Relaxed structures: bilayer SiP

The layers stand free in vacuum.

One layer alone (6 P and 6 Si atoms), relaxed in r2SCAN+rVV10:
12
Lattice="3.5146 0 0 -1.7573 10.2323 0 0 0 25.92" pbc="T T F"
P 1.757 7.898 14.091
P 1.757 0.846 14.743
P 0 4.719 14.787
Si 0 8.854 15.153
Si 1.757 6.031 15.368
Si 0 1.225 16.138
Si 0 3.492 16.724
Si 0 8.92 17.495
Si 1.757 6.096 17.71
P 1.757 3.871 18.12
P -1.757 10.231 18.076
P 0 7.053 18.771
